Relaxed structures from a DFT study of rock-salt MgO with 4 Be for Mg in 16 formula units; one quasi-random cell, (111) film at -2% biaxial strain

They can include metastable forms, forms that only their symmetry keeps from distorting, and reference structures, such as a clean host or a free molecule. Many lattices were held, and may come from another functional. Learned potentials proposed many of the starting structures, and made any amorphous part.

A crystal, started in the rock salt structure (4 Be, 12 Mg and 16 O atoms), loosely relaxed in PBEsol while clamped as a (111) film:
32
Lattice="4.1782 4.1845 4.1378 4.2105 4.2167 -4.1687 -4.0174 4.0442 -4.1591" pbc="T T T"
O 0.316 8.286 -6.411
O -1.769 6.183 -6.266
Be 1.866 7.889 -6.048
O 2.206 8.299 -4.536
O 0.124 6.158 -4.351
Mg 2.293 10.309 -4.254
Mg 2.294 6.274 -4.191
Mg 0.213 8.273 -4.228
Mg 0.063 4.108 -4.138
O 2.411 4.218 -4.132
Be 4.154 12.047 -3.817
O 0.244 4.187 -2.155
Mg 0.076 6.172 -2.153
Mg 4.306 6.385 -2.164
O 0.317 8.266 -2.216
Mg 0.155 2.118 -2.058
O -1.901 2.156 -2.104
Mg 2.222 4.203 -2.074
O 2.189 6.414 -2.12
O 4.373 8.494 -2.102
Be 3.885 9.941 -1.783
Be 1.768 7.953 -1.692
O 2.172 8.269 -0.207
Mg 0.076 4.214 -0.055
O 0.133 6.293 -0.074
O 4.28 6.297 -0.069
Mg 2.029 2.069 0.035
O 0.073 2.22 -0.018
O 2.207 4.248 -0.047
Mg 2.182 6.267 0.036
O 2.121 2.26 2.026
Mg 2.217 4.267 2.063

A crystal, started in the rock salt structure (4 Be, 12 Mg and 16 O atoms), relaxed in PBEsol while clamped as a (111) film:
32
Lattice="4.1925 4.1413 4.2742 4.2153 4.2023 -4.1233 -4.0222 4.0586 -4.2045" pbc="T T T"
Be 0.616 6.764 -6.729
O 0.209 8.129 -6.173
O 2.241 10.147 -6.15
Be 2.481 8.547 -5.806
O 2.257 8.251 -4.243
Mg 0.019 4.124 -4.137
Mg -1.902 6.132 -4.135
Mg 2.118 6.142 -4.109
Mg 0.189 8.151 -4.1
O 0.084 6.147 -4.001
Mg 4.271 8.273 -4.021
O 4.371 10.417 -3.955
Mg 2.202 4.026 -2.1
O 2.157 6.017 -2.051
O -0.134 4.076 -2.011
Mg 4.181 6.082 -2.037
Mg 0.16 6.194 -1.993
O 4.139 8.16 -2.01
O 2.186 10.18 -2.01
O 6.247 10.391 -2.037
Mg 6.215 8.324 -1.92
Be 2.673 8.688 -1.773
Be 0.526 8.483 -0.439
O 2.141 8.258 -0.272
Mg 2.187 6.163 -0.056
O 0.023 1.841 -0.039
O 2.072 4.066 0.077
O 4.186 6.171 0.101
O 6.187 8.241 0.117
Mg 6.29 6.263 0.172
Mg 4.107 6.193 2.135
O 4.047 4.156 2.271

A crystal, started in the rock salt structure (4 Be, 12 Mg and 16 O atoms), relaxed in r2SCAN+rVV10 while clamped as a (111) film:
32
Lattice="4.1799 4.1236 4.2507 4.2033 4.1856 -4.109 -4.003 4.0378 -4.1847" pbc="T T T"
Be 0.623 6.741 -6.71
O 0.194 8.085 -6.151
O 2.243 10.104 -6.127
Be 2.506 8.526 -5.777
O 2.257 8.214 -4.238
Mg 0.024 4.101 -4.12
Mg -1.888 6.105 -4.114
Mg 2.113 6.113 -4.095
Mg 0.194 8.11 -4.091
O 0.088 6.117 -3.983
Mg 4.263 8.233 -4.004
O 4.361 10.354 -3.947
Mg 2.187 4.008 -2.091
O -0.12 4.058 -2.004
O 2.152 5.991 -2.046
Mg 4.167 6.05 -2.033
Mg 0.168 6.17 -1.985
O 4.131 8.12 -2.004
O 2.179 10.131 -2.005
O 6.23 10.34 -2.039
Mg 6.198 8.286 -1.917
Be 2.684 8.659 -1.76
Be 0.545 8.462 -0.456
O 2.144 8.222 -0.269
Mg 2.182 6.13 -0.059
O 0.025 1.84 -0.041
O 2.067 4.047 0.076
O 4.173 6.142 0.093
O 6.166 8.203 0.11
Mg 6.271 6.236 0.169
Mg 4.089 6.167 2.114
O 4.034 4.141 2.257
